Relaxed structures from a DFT study of Ti on Hf's site in a stack of orthorhombic Hf0.5Zr0.5O2 between TiN(111) electrodes with 5.6 more O per nm²

They can include metastable forms and reference structures, such as a clean host or a free molecule. Learned potentials proposed many of the starting structures, and made any amorphous part.

A periodic cell (Hf35N60O162Ti81Zr36, net moment 1 μB), relaxed in r2SCAN:
374
Lattice="15.1531 0 0 0 10.5307 0 -0.4786 1.3889 25.1728" pbc="T T T"
Ti 1.723 2.493 0.033
Ti 7.705 2.516 0.018
Ti 10.661 2.506 0.001
Ti 4.68 2.564 0.018
Ti 9.185 5.081 0.032
Ti 6.168 5.192 -0.002
Ti 12.293 5.233 0.026
Ti 1.7 7.774 0.043
Ti 4.662 7.837 0.013
Ti 7.736 7.796 0.007
Ti 10.743 7.812 0.024
Ti 9.196 10.341 0.04
Ti 3.179 10.364 0.049
Ti 3.216 5.118 0.07
N 12.257 3.451 1.01
N 1.674 0.768 1.134
N 4.692 0.784 1.123
N 7.704 0.772 1.133
N 10.724 0.765 1.106
N 13.782 0.835 1.06
N 0.189 3.435 1.081
N 6.2 3.43 1.119
N 1.659 6.027 1.121
N 7.707 6.04 1.125
N 10.75 6.01 1.075
N 4.697 6.067 1.142
N 13.787 6.081 1.116
N 0.139 8.7 1.075
N 6.207 8.691 1.111
N 12.279 8.715 1.086
N 3.196 3.396 1.17
N 9.197 3.369 1.169
N 9.227 8.635 1.159
N 3.182 8.658 1.171
Ti 9.23 1.646 2.308
Ti 0.13 1.661 2.285
Ti 3.17 1.659 2.311
Ti 6.202 1.669 2.311
Ti 12.286 1.688 2.26
Ti 1.671 4.293 2.299
Ti 4.706 4.286 2.335
Ti 7.699 4.277 2.329
Ti 10.732 4.272 2.28
Ti 13.797 4.313 2.252
Ti 0.123 6.933 2.295
Ti 3.196 6.938 2.327
Ti 6.203 6.932 2.308
Ti 9.235 6.92 2.304
Ti 12.283 6.948 2.297
Ti 4.693 9.547 2.323
Ti 7.713 9.544 2.328
Ti 1.673 9.564 2.3
Ti 10.739 9.555 2.289
Ti 13.781 9.596 2.268
N 1.654 2.546 3.542
N 10.753 2.539 3.534
N 13.784 2.559 3.513
N 0.14 5.184 3.531
N 12.269 5.183 3.518
N 1.649 7.81 3.54
N 10.757 7.803 3.543
N 13.784 7.824 3.525
N 0.14 10.452 3.531
N 12.271 10.458 3.515
N 4.694 2.528 3.571
N 7.716 2.52 3.576
N 3.178 5.175 3.562
N 6.202 5.157 3.574
N 9.228 5.155 3.556
N 4.698 7.8 3.577
N 7.72 7.786 3.574
N 3.18 10.44 3.56
N 6.202 10.419 3.569
N 9.225 10.419 3.562
Ti 1.648 0.803 4.791
Ti 4.701 0.775 4.815
Ti 7.702 0.755 4.821
Ti 10.747 0.788 4.784
Ti 13.781 0.795 4.774
Ti 0.135 3.433 4.771
Ti 3.171 3.42 4.809
Ti 6.213 3.377 4.841
Ti 9.239 3.415 4.805
Ti 12.279 3.437 4.761
Ti 4.699 6.041 4.814
Ti 7.704 6.025 4.82
Ti 10.742 6.048 4.787
Ti 1.648 6.066 4.793
Ti 13.785 6.054 4.789
Ti 6.214 8.644 4.84
Ti 0.135 8.699 4.775
Ti 3.167 8.685 4.807
Ti 9.238 8.674 4.805
Ti 12.284 8.701 4.766
N 12.272 1.697 5.948
N 10.752 4.324 5.945
N 10.753 9.592 5.942
N 6.194 1.612 6.034
N 9.249 1.645 5.978
N 0.146 1.675 5.981
N 3.172 1.69 5.962
N 7.726 4.237 6.045
N 1.649 4.319 5.956
N 4.676 4.277 6
N 13.771 4.314 5.972
N 0.147 6.941 5.98
N 6.195 6.878 6.033
N 9.251 6.911 5.981
N 3.172 6.957 5.969
N 12.271 6.958 5.955
N 4.676 9.542 5.997
N 7.728 9.504 6.045
N 1.652 9.588 5.957
N 13.774 9.584 5.966
Ti 10.775 2.593 7.038
Ti 12.214 5.203 7.037
Ti 10.779 7.865 7.042
Ti 12.222 10.474 7.032
Ti 7.729 2.425 7.116
Ti 4.662 2.543 7.104
Ti 1.692 2.581 7.057
Ti 13.781 2.574 7.059
Ti 6.195 5.103 7.11
Ti 0.151 5.18 7.071
Ti 3.145 5.219 7.058
Ti 9.253 5.184 7.093
Ti 7.732 7.694 7.12
Ti 1.684 7.845 7.058
Ti 4.669 7.811 7.103
Ti 13.785 7.841 7.06
Ti 0.15 10.444 7.067
Ti 6.195 10.366 7.115
Ti 9.257 10.447 7.094
Ti 3.151 10.488 7.056
O 1.625 0.851 8.339
O 10.754 0.863 8.274
O 3.168 3.498 8.299
O 12.305 3.495 8.328
O 1.621 6.123 8.338
O 10.748 6.148 8.287
O 3.167 8.762 8.294
O 12.314 8.774 8.303
O 4.567 0.638 8.532
O 7.577 0.619 8.513
O 13.964 0.802 8.52
O 6.34 3.228 8.51
O 9.353 3.264 8.512
O -0.025 3.427 8.518
O 4.563 5.907 8.524
O 7.577 5.876 8.49
O 13.973 6.065 8.534
O 6.349 8.511 8.522
O 9.354 8.525 8.515
O -0.032 8.698 8.534
Hf 0.466 1.781 9.795
Hf 13.441 4.423 9.804
Hf 0.461 7.038 9.806
Hf 13.453 9.677 9.787
Hf 5.855 1.568 9.91
Hf 8.041 4.192 9.874
Hf 5.836 6.83 9.91
Hf 8.026 9.46 9.876
Hf 10.606 1.944 10.015
Hf 3.305 4.58 10.049
Hf 10.569 7.19 10.044
Hf 3.297 9.85 10.035
O 12.07 5.788 10.623
O 12.083 11.079 10.629
O 1.836 3.179 10.652
O 9.232 5.748 10.731
O 1.832 8.448 10.659
O 4.605 3.138 10.804
O 6.606 5.161 10.84
O 4.605 8.417 10.797
O 12.007 8.531 10.821
O 9.295 11.07 10.771
O 1.903 0.64 10.879
O 7.229 2.581 10.925
O 12.01 3.255 10.862
O 1.898 5.901 10.876
O 7.235 7.808 10.921
O 6.662 10.463 10.912
O 14.506 3.187 11.134
O 14.495 8.443 11.147
O 14.566 11.075 11.134
O 9.481 3.306 11.246
O 14.557 5.821 11.162
O 9.435 8.638 11.205
O 4.429 0.678 11.268
O 4.42 5.952 11.279
Zr 3.069 2.129 12.106
Zr 10.822 4.7 12.13
Zr 3.07 7.392 12.111
Zr 10.844 10.023 12.067
Zr 13.035 1.919 12.155
Zr 0.895 4.559 12.189
Zr 13.019 7.205 12.172
Zr 0.896 9.829 12.183
O 10.675 6.821 12.266
Zr 8.447 1.744 12.454
Zr 5.508 4.352 12.464
Zr 8.455 7.003 12.455
Zr 5.446 9.634 12.458
O 7.004 5.795 13.331
O 11.831 3.211 13.414
O 12.388 5.645 13.394
O 2.114 5.864 13.446
O 6.904 8.412 13.422
O 11.895 8.548 13.422
O 7.014 11.033 13.43
O 12.286 10.992 13.426
O 1.647 3.072 13.456
O 6.906 3.124 13.452
O 1.644 8.349 13.46
O 2.101 11.119 13.455
O 4.318 2.695 13.704
O 9.581 5.255 13.732
O 4.333 7.963 13.7
O 9.6 10.57 13.673
O 14.193 2.45 13.891
O -0.197 5.071 13.944
O 14.193 7.708 13.885
O -0.247 10.365 13.893
O 9.235 2.614 14.09
O 4.689 5.263 14.11
O 9.208 7.898 14.141
O 4.678 10.542 14.122
Hf 10.896 1.623 14.626
Hf 10.911 6.867 14.579
Hf 0.71 1.573 14.719
Hf 5.84 1.677 14.727
Hf 13.251 4.195 14.68
Hf 3.018 4.254 14.678
Hf 0.712 6.842 14.715
Hf 5.868 6.886 14.703
Hf 3.014 9.518 14.686
Hf 13.236 9.5 14.695
Hf 8.086 9.561 14.717
Ti 8.113 4.223 14.76
O 11.846 2.977 15.915
O 12.184 5.61 15.861
O 7.168 5.679 15.93
O 11.836 8.243 15.9
O 12.188 10.871 15.934
O 1.736 2.964 15.972
O 6.736 3.043 16.014
O 2.088 5.604 15.981
O 1.747 8.224 15.978
O 6.772 8.316 15.97
O 2.074 10.865 15.991
O 7.135 10.951 15.966
O 9.819 1.095 16.39
O 4.095 3.732 16.428
O 9.852 6.384 16.374
O 4.101 8.997 16.433
O 14.241 8.961 16.444
O -0.308 1.045 16.463
O 4.779 1.149 16.519
O 14.221 3.692 16.469
O 9.101 3.773 16.482
O -0.297 6.318 16.461
O 4.796 6.415 16.489
O 9.118 9.058 16.493
Zr 13.185 1.941 17.223
Zr 8.171 2 17.216
Zr 5.785 4.621 17.214
Zr 10.802 4.604 17.159
Zr 8.197 7.227 17.207
Zr 13.188 7.221 17.184
Zr 5.752 9.883 17.246
Zr 10.803 9.866 17.223
Zr 3.114 1.977 17.291
Zr 0.721 4.58 17.269
Zr 3.129 7.227 17.277
Zr 0.716 9.847 17.299
O 12.185 5.866 18.423
O 11.814 3.231 18.466
O 7.14 5.905 18.505
O 11.838 8.495 18.465
O 12.179 11.139 18.532
O 7.141 11.162 18.52
O 1.748 3.279 18.585
O 6.787 3.282 18.575
O 2.076 5.901 18.568
O 1.763 8.541 18.588
O 6.773 8.534 18.562
O 2.065 11.178 18.587
O 14.241 2.546 18.948
O 9.787 5.199 18.902
O 14.24 7.853 18.934
O 9.176 2.556 18.983
O -0.322 5.206 18.987
O 4.717 5.217 18.979
O 9.186 7.833 18.965
O 4.139 7.857 19.031
O -0.315 10.462 19.037
O 4.722 10.482 18.997
O 9.799 10.453 18.988
O 4.126 2.59 19.05
Hf 13.144 4.285 19.697
Hf 10.872 6.917 19.712
Hf 0.696 1.686 19.821
Hf 5.814 1.679 19.764
Hf 10.828 1.676 19.764
Hf 3.097 4.319 19.832
Hf 8.19 4.309 19.78
Hf 0.688 6.939 19.77
Hf 5.811 6.93 19.756
Hf 8.153 9.549 19.779
Hf 13.155 9.534 19.758
Hf 3.121 9.568 19.835
O 12.169 5.623 20.94
O 11.823 2.996 21.039
O 11.801 8.266 21.024
O 7.098 5.6 21.065
O 7.107 10.874 21.073
O 12.194 10.943 21.137
O 1.685 2.998 21.18
O 6.752 3.002 21.178
O 2.067 5.642 21.168
O 6.782 8.238 21.184
O 1.673 8.268 21.184
O 2.113 10.89 21.174
O 9.706 6.277 21.309
O 9.206 3.644 21.446
O 14.189 3.65 21.356
O 4.729 6.301 21.413
O -0.351 6.357 21.417
O 14.146 8.976 21.43
O 4.75 11.576 21.432
O 9.737 11.55 21.417
O 9.19 8.911 21.473
O -0.315 11.56 21.526
O 4.11 3.667 21.551
O 4.119 8.9 21.555
Zr 8.187 1.944 22.235
Zr 10.807 9.825 22.22
Zr 3.144 1.945 22.257
Zr 13.255 2.062 22.332
Zr 10.835 4.685 22.286
Zr 3.133 7.135 22.297
Zr 8.201 7.126 22.267
Zr 0.59 9.811 22.262
Zr 0.455 4.704 22.357
Zr 5.691 4.691 22.386
Zr 5.687 9.937 22.389
Zr 13.245 7.251 22.497
O 11.694 6.268 23.319
O 14.043 5.478 23.617
O 11.834 3.186 23.736
O 7.023 5.825 23.749
O 11.85 8.785 23.709
O -0.294 3.015 23.831
O 9.569 5.285 23.812
O -0.267 8.388 23.817
O 7.169 11.003 23.778
O 5.72 3.19 23.903
O 1.433 5.68 23.927
O 4.218 5.705 23.861
O 5.717 8.471 23.921
O 1.215 10.896 23.936
O 4.221 10.95 23.868
O 13.315 11.159 23.885
O 8.651 2.84 24.002
O 2.728 2.959 23.986
O 8.716 8.176 23.98
O 2.712 8.258 23.975
O 10.218 10.884 23.967
Ti 13.386 3.984 25.085
Ti -0.348 6.61 25.106
Ti 13.302 9.203 25.104
Ti -0.302 11.881 25.146
Ti 5.716 11.841 25.162
Ti 11.772 11.862 25.155

A periodic cell (Hf35N60O162Ti81Zr36, net moment 2.2 μB), relaxed in HSE06:
374
Lattice="15.1531 0 0 0 10.5307 0 -0.4786 1.3889 25.1728" pbc="T T T"
Ti 10.687 2.461 0.045
Ti 1.811 2.557 0.041
Ti 4.639 2.639 0.015
Ti 9.187 5.054 0.05
Ti 7.71 7.71 0.045
Ti 10.781 7.772 0.046
Ti 4.617 7.905 0.011
Ti 12.275 10.448 0.009
Ti 7.694 2.425 0.07
Ti 3.237 5.05 0.074
Ti 12.306 5.196 0.066
Ti 1.775 7.829 0.051
Ti 3.197 10.307 0.055
Ti 9.203 10.335 0.071
N 12.286 3.449 1.033
N 10.732 0.742 1.143
N 1.683 0.772 1.127
N 4.705 0.785 1.124
N 13.745 0.82 1.102
N 0.219 3.432 1.102
N 6.196 3.417 1.135
N 1.673 6.042 1.127
N 10.756 5.988 1.092
N 4.707 6.067 1.138
N 0.165 8.684 1.089
N 6.201 8.68 1.129
N 12.305 8.708 1.092
N 7.751 0.733 1.179
N 9.186 3.336 1.185
N 3.213 3.408 1.236
N 7.756 6.004 1.163
N 13.77 6.064 1.159
N 9.227 8.602 1.157
N 3.193 8.671 1.229
Ti 0.097 1.641 2.281
Ti 6.258 1.601 2.329
Ti 9.224 1.648 2.313
Ti 3.18 1.7 2.304
Ti 12.286 1.724 2.257
Ti 1.721 4.266 2.317
Ti 7.706 4.317 2.333
Ti 10.731 4.279 2.255
Ti 13.799 4.344 2.28
Ti 0.078 6.897 2.321
Ti 6.265 6.876 2.319
Ti 9.23 6.911 2.298
Ti 3.205 6.982 2.319
Ti 12.277 6.978 2.269
Ti 1.726 9.532 2.325
Ti 7.728 9.578 2.337
Ti 10.75 9.57 2.258
Ti 13.784 9.631 2.269
Ti 4.685 4.217 2.371
Ti 4.672 9.48 2.353
N 10.759 2.517 3.534
N 1.674 2.552 3.54
N 13.793 2.565 3.509
N 0.162 5.185 3.52
N 12.28 5.178 3.52
N 1.663 7.81 3.533
N 10.765 7.781 3.53
N 13.797 7.821 3.518
N 0.162 10.452 3.514
N 12.286 10.453 3.518
N 4.704 2.524 3.574
N 7.72 2.503 3.578
N 6.197 5.138 3.569
N 9.215 5.145 3.565
N 3.194 5.174 3.558
N 4.703 7.792 3.578
N 7.728 7.77 3.574
N 3.189 10.436 3.552
N 6.197 10.401 3.564
N 9.219 10.402 3.566
Ti 10.755 0.741 4.762
Ti 1.616 0.802 4.793
Ti 4.691 0.773 4.802
Ti 13.802 0.783 4.789
Ti 0.146 3.428 4.77
Ti 6.244 3.359 4.839
Ti 9.288 3.398 4.798
Ti 12.281 3.403 4.777
Ti 4.699 6.04 4.801
Ti 10.749 6.002 4.768
Ti 13.806 6.044 4.808
Ti 1.625 6.059 4.8
Ti 6.236 8.627 4.832
Ti 0.141 8.7 4.781
Ti 9.287 8.652 4.802
Ti 12.287 8.668 4.779
Ti 7.683 0.709 4.863
Ti 3.19 3.399 4.862
Ti 7.685 5.988 4.858
Ti 3.18 8.665 4.86
N 3.163 1.687 5.936
N 12.256 1.694 5.936
N 1.667 4.34 5.943
N 10.764 4.311 5.892
N 3.174 6.955 5.939
N 12.258 6.957 5.942
N 1.668 9.61 5.943
N 10.766 9.577 5.887
N 13.772 9.591 5.946
N 6.177 1.601 6.016
N 9.253 1.629 5.971
N 0.153 1.696 5.953
N 7.755 4.236 6.017
N 4.706 4.285 5.988
N 13.769 4.321 5.954
N 6.183 6.863 6.017
N 9.257 6.893 5.969
N 0.16 6.961 5.956
N 7.757 9.497 6.021
N 4.706 9.551 5.983
Ti 1.691 2.599 7.024
Ti 10.76 2.612 7.01
Ti 13.806 2.584 7.025
Ti 3.176 5.239 7.024
Ti 12.195 5.201 6.99
Ti 1.692 7.856 7.026
Ti 10.762 7.881 7.013
Ti 13.809 7.853 7.024
Ti 3.186 10.505 7.019
Ti 12.202 10.471 6.981
Ti 4.676 2.526 7.108
Ti 7.714 2.455 7.074
Ti 6.197 5.075 7.122
Ti 9.284 5.143 7.097
Ti 0.159 5.199 7.058
Ti 7.718 7.722 7.071
Ti 4.693 7.798 7.104
Ti 6.201 10.347 7.116
Ti 9.292 10.402 7.103
Ti 0.16 10.468 7.05
O 1.629 0.875 8.32
O 10.758 0.861 8.261
O 3.179 3.507 8.281
O 12.32 3.509 8.294
O 1.625 6.144 8.321
O 10.753 6.142 8.273
O 3.173 8.772 8.275
O 12.328 8.787 8.271
O 4.565 0.641 8.521
O 7.54 0.582 8.503
O 13.993 0.777 8.519
O 6.36 3.2 8.501
O 9.358 3.256 8.502
O -0.035 3.402 8.511
O 7.546 5.84 8.482
O 4.562 5.908 8.517
O 13.998 6.038 8.53
O 6.368 8.477 8.513
O 9.358 8.513 8.502
O -0.045 8.673 8.526
Hf 0.466 1.763 9.785
Hf 13.442 4.406 9.791
Hf 0.462 7.022 9.795
Hf 13.453 9.659 9.773
Hf 5.859 1.545 9.904
Hf 8.041 4.175 9.869
Hf 5.842 6.807 9.905
Hf 8.023 9.438 9.868
Hf 10.604 1.917 10.019
Hf 10.57 7.167 10.041
Hf 3.295 9.829 10.036
Hf 3.304 4.558 10.052
O 12.067 5.765 10.632
O 12.082 11.055 10.634
O 1.834 3.161 10.658
O 9.23 5.73 10.734
O 1.831 8.431 10.667
O 4.609 3.124 10.812
O 12.008 3.232 10.849
O 6.601 5.133 10.842
O 4.607 8.401 10.803
O 12.008 8.506 10.809
O 9.288 11.051 10.775
O 1.9 0.619 10.874
O 7.245 2.547 10.911
O 1.896 5.881 10.871
O 7.247 7.781 10.912
O 6.651 10.432 10.908
O 14.499 3.169 11.123
O 14.489 8.425 11.135
O 14.567 11.058 11.13
O 9.486 3.292 11.241
O 14.56 5.803 11.152
O 9.442 8.622 11.193
O 4.424 0.666 11.258
O 4.416 5.941 11.271
Zr 3.069 2.125 12.106
Zr 10.821 4.691 12.127
Zr 3.071 7.387 12.112
Zr 10.838 10.016 12.067
Zr 13.025 1.908 12.152
Zr 0.899 4.55 12.186
Zr 13.013 7.197 12.168
Zr 0.897 9.821 12.183
O 10.671 6.806 12.256
Zr 8.45 1.738 12.45
Zr 8.456 6.994 12.45
Zr 5.495 4.355 12.466
Zr 5.432 9.632 12.456
O 6.993 5.807 13.328
O 6.897 3.133 13.447
O 11.832 3.21 13.403
O 12.37 5.647 13.399
O 2.099 5.861 13.44
O 6.892 8.419 13.42
O 11.894 8.54 13.408
O 7.014 11.041 13.43
O 12.275 10.987 13.425
O 2.085 11.117 13.448
O 1.646 3.068 13.452
O 1.644 8.345 13.457
O 4.317 2.7 13.695
O 9.568 5.258 13.712
O 4.33 7.967 13.691
O 9.59 10.573 13.66
O 14.182 2.448 13.878
O -0.206 5.069 13.927
O 14.186 7.707 13.867
O -0.252 10.361 13.883
O 9.231 2.618 14.072
O 4.68 5.268 14.098
O 9.203 7.901 14.118
O 4.671 10.546 14.108
Hf 10.889 1.623 14.624
Hf 10.899 6.864 14.578
Hf 0.697 1.571 14.717
Hf 5.835 1.679 14.728
Hf 13.246 4.193 14.68
Hf 3.012 4.255 14.675
Hf 0.7 6.84 14.712
Hf 5.862 6.887 14.706
Hf 3.009 9.52 14.682
Hf 13.23 9.494 14.692
Hf 8.078 9.558 14.717
Ti 8.112 4.218 14.763
O 11.852 2.968 15.914
O 12.159 5.6 15.869
O 7.146 5.67 15.937
O 11.845 8.232 15.896
O 12.166 10.864 15.937
O 1.742 2.958 15.971
O 6.748 3.038 16.02
O 2.065 5.598 15.982
O 1.753 8.217 15.979
O 6.778 8.31 15.976
O 2.05 10.857 15.989
O 7.115 10.944 15.972
O 9.795 1.092 16.384
O 4.102 3.729 16.422
O 14.828 6.31 16.45
O 9.827 6.379 16.37
O 4.104 8.996 16.432
O 14.246 8.951 16.436
O 14.82 1.038 16.458
O 4.758 1.146 16.514
O 14.228 3.681 16.461
O 9.109 3.764 16.477
O 4.774 6.411 16.49
O 9.126 9.048 16.486
Zr 13.178 1.949 17.229
Zr 8.165 2.006 17.226
Zr 5.772 4.629 17.223
Zr 10.786 4.615 17.168
Zr 8.189 7.233 17.214
Zr 13.179 7.228 17.19
Zr 10.788 9.878 17.228
Zr 3.11 1.992 17.293
Zr 0.706 4.591 17.27
Zr 3.122 7.238 17.281
Zr 0.701 9.856 17.298
Zr 5.739 9.894 17.252
O 12.166 5.883 18.429
O 11.806 3.247 18.461
O 7.121 5.92 18.504
O 11.825 8.509 18.46
O 7.124 11.18 18.522
O 12.161 11.154 18.532
O 1.739 3.296 18.576
O 6.78 3.297 18.579
O 2.06 5.917 18.567
O 6.762 8.55 18.561
O 1.75 8.557 18.589
O 2.054 11.192 18.578
O 14.226 2.564 18.947
O 9.769 5.215 18.901
O 14.225 7.87 18.927
O 4.113 2.609 19.047
O 9.164 2.572 18.984
O -0.336 5.223 18.978
O 4.704 5.231 18.978
O 9.167 7.846 18.967
O 4.123 7.874 19.03
O -0.327 10.478 19.027
O 4.712 10.499 18.995
O 9.782 10.469 18.98
Hf 13.127 4.302 19.705
Hf 10.85 6.927 19.73
Hf 0.686 1.699 19.816
Hf 5.8 1.695 19.773
Hf 10.813 1.69 19.771
Hf 3.078 4.336 19.841
Hf 8.179 4.322 19.799
Hf 5.794 6.941 19.76
Hf 0.67 6.952 19.774
Hf 13.14 9.546 19.758
Hf 3.11 9.588 19.837
Hf 8.138 9.563 19.789
O 12.131 5.629 20.95
O 11.822 3.008 21.036
O 11.793 8.287 21.022
O 7.071 5.617 21.07
O 7.081 10.892 21.081
O 12.176 10.961 21.145
O 1.699 3.007 21.165
O 6.755 3.015 21.189
O 2.037 5.669 21.181
O 1.666 8.29 21.198
O 6.774 8.256 21.183
O 2.094 10.907 21.175
O 9.681 6.286 21.334
O 14.186 3.667 21.363
O 4.702 6.313 21.42
O -0.394 6.381 21.409
O 14.142 8.996 21.427
O 4.721 11.593 21.438
O 9.716 11.56 21.422
O 9.208 3.657 21.461
O 9.183 8.925 21.48
O -0.324 11.581 21.526
O 4.107 3.684 21.56
O 4.109 8.916 21.562
Zr 8.179 1.96 22.248
Zr 10.793 9.852 22.234
Zr 3.128 1.979 22.251
Zr 13.241 2.082 22.32
Zr 10.823 4.712 22.321
Zr 3.123 7.172 22.289
Zr 8.179 7.16 22.268
Zr 0.568 9.839 22.265
Zr 5.679 4.719 22.405
Zr 0.401 4.755 22.385
Zr 5.668 9.973 22.412
Zr 13.225 7.301 22.516
O 11.697 6.311 23.344
O 14.061 5.559 23.63
O 11.874 3.215 23.72
O 7.009 5.868 23.73
O 11.914 8.86 23.664
O -0.263 3.083 23.842
O -0.24 8.419 23.816
O 7.13 11.04 23.768
O 5.722 3.23 23.914
O 9.605 5.265 23.86
O 1.462 5.68 23.931
O 4.222 5.7 23.869
O 5.708 8.503 23.924
O 1.252 10.888 23.932
O 4.214 10.94 23.87
O 13.347 11.223 23.882
O 8.649 2.823 24.014
O 2.751 2.947 24.013
O 2.737 8.24 24.005
O 8.707 8.151 23.984
O 10.227 10.884 23.986
Ti -0.326 1.39 25.142
Ti 13.429 3.937 25.11
Ti -0.335 6.651 25.112
Ti 13.333 9.145 25.113
Ti 5.743 11.903 25.143
Ti 5.726 6.652 25.15
